Relaxed structures: Ag(001) on Ti-ended Ti2AlN(0001) (211 MAX structure)

The metal film is strained to fit the substrate, and the learned potential PET-MAD placed it. DFT then relaxed the substrate's upper half and the film's two nearest planes, with the rest of the film rigid.

The substrate's slab alone (24 Al, 24 N and 48 Ti atoms), relaxed in r2SCAN+rVV10:
96
Lattice="-8.9128 0 0 2.971 -10.2916 0 0 0 30.9764" pbc="T T F"
Al -5.942 -8.576 5.5
Al -2.971 -8.576 5.5
Al 0 -8.576 5.5
Al -4.456 -6.003 5.5
Al -1.485 -6.003 5.5
Al 1.486 -6.003 5.5
Al -5.942 -3.431 5.5
Al -2.971 -3.431 5.5
Al 0 -3.431 5.5
Al -7.427 -0.858 5.5
Al -4.456 -0.858 5.5
Al -1.485 -0.858 5.5
Ti -4.456 -9.434 7.725
Ti -1.485 -9.434 7.725
Ti 1.486 -9.434 7.725
Ti -5.942 -6.861 7.725
Ti -2.971 -6.861 7.725
Ti 0 -6.861 7.725
Ti -7.427 -4.288 7.725
Ti -4.456 -4.288 7.725
Ti -1.485 -4.288 7.725
Ti -5.942 -1.715 7.725
Ti -2.971 -1.715 7.725
Ti 0 -1.715 7.725
N -4.456 -7.719 8.906
N -1.485 -7.719 8.906
N 1.486 -7.719 8.906
N -5.942 -5.146 8.906
N -2.971 -5.146 8.906
N 0 -5.146 8.906
N -7.427 -2.573 8.906
N -4.456 -2.573 8.906
N -1.485 -2.573 8.906
N -5.942 0 8.906
N -2.971 0 8.906
N 0 0 8.906
Ti -5.942 -8.576 10.068
Ti -2.971 -8.576 10.068
Ti 0 -8.576 10.068
Ti -4.456 -6.003 10.068
Ti -1.485 -6.003 10.068
Ti 1.486 -6.003 10.068
Ti -5.942 -3.43 10.068
Ti -2.971 -3.43 10.068
Ti 0 -3.43 10.068
Ti -7.427 -0.858 10.068
Ti -4.456 -0.858 10.068
Ti -1.486 -0.858 10.068
Al -4.456 -9.434 12.303
Al -1.485 -9.434 12.303
Al 1.486 -9.434 12.303
Al -5.942 -6.861 12.303
Al -2.971 -6.861 12.303
Al 0 -6.861 12.303
Al -7.427 -4.288 12.303
Al -4.456 -4.288 12.303
Al -1.485 -4.288 12.303
Al -5.942 -1.715 12.303
Al -2.971 -1.715 12.303
Al 0 -1.715 12.303
Ti -5.944 -8.578 14.547
Ti -2.973 -8.578 14.547
Ti -0.002 -8.578 14.547
Ti -4.458 -6.005 14.547
Ti -1.487 -6.005 14.547
Ti 1.484 -6.005 14.547
Ti -5.944 -3.432 14.547
Ti -2.973 -3.432 14.547
Ti -0.002 -3.432 14.547
Ti -7.429 -0.859 14.547
Ti -4.458 -0.859 14.547
Ti -1.487 -0.859 14.547
N -4.459 -7.721 15.709
N -1.488 -7.721 15.709
N 1.483 -7.721 15.709
N -5.944 -5.148 15.709
N -2.973 -5.148 15.709
N -0.002 -5.148 15.709
N -7.429 -2.575 15.709
N -4.459 -2.575 15.709
N -1.488 -2.575 15.709
N -5.944 -0.002 15.709
N -2.973 -0.002 15.709
N -0.002 -0.002 15.709
Ti -4.458 -9.436 16.838
Ti -1.487 -9.436 16.838
Ti 1.484 -9.436 16.838
Ti -5.944 -6.863 16.838
Ti -2.973 -6.863 16.838
Ti -0.002 -6.863 16.838
Ti -7.429 -4.29 16.838
Ti -4.458 -4.29 16.838
Ti -1.487 -4.29 16.838
Ti -5.944 -1.717 16.838
Ti -2.973 -1.717 16.838
Ti -0.002 -1.717 16.838

The strained film alone (44 Ag atoms), relaxed in r2SCAN+rVV10:
44
Lattice="-8.9128 0 0 2.971 -10.2916 0 0 0 30.9764" pbc="T T F"
Ag -0.534 -9.503 19.134
Ag -3.235 -8.567 19.134
Ag -5.935 -7.631 19.134
Ag 0.276 -6.696 19.134
Ag -2.424 -5.76 19.134
Ag -5.125 -4.825 19.134
Ag 1.087 -3.889 19.134
Ag -1.614 -2.954 19.134
Ag -4.315 -2.018 19.134
Ag -7.016 -1.082 19.134
Ag -0.804 -0.147 19.134
Ag -4.99 -9.502 21.14
Ag 1.222 -8.567 21.14
Ag -1.479 -7.631 21.14
Ag -4.179 -6.696 21.14
Ag -6.88 -5.76 21.14
Ag -0.668 -4.824 21.14
Ag -3.369 -3.889 21.14
Ag -6.07 -2.953 21.14
Ag 0.142 -2.018 21.14
Ag -2.559 -1.082 21.14
Ag -5.26 -0.146 21.14
Ag -0.532 -9.501 23.19
Ag -3.232 -8.566 23.19
Ag -5.933 -7.63 23.19
Ag 0.279 -6.694 23.19
Ag -2.422 -5.759 23.19
Ag -5.123 -4.823 23.19
Ag 1.089 -3.887 23.19
Ag -1.612 -2.952 23.19
Ag -4.313 -2.016 23.19
Ag -7.014 -1.081 23.19
Ag -0.802 -0.145 23.19
Ag -4.988 -9.501 25.227
Ag 1.224 -8.566 25.227
Ag -1.477 -7.63 25.227
Ag -4.178 -6.694 25.227
Ag -6.878 -5.759 25.227
Ag -0.667 -4.823 25.227
Ag -3.367 -3.887 25.227
Ag -6.068 -2.952 25.227
Ag 0.144 -2.016 25.227
Ag -2.557 -1.081 25.227
Ag -5.258 -0.145 25.227
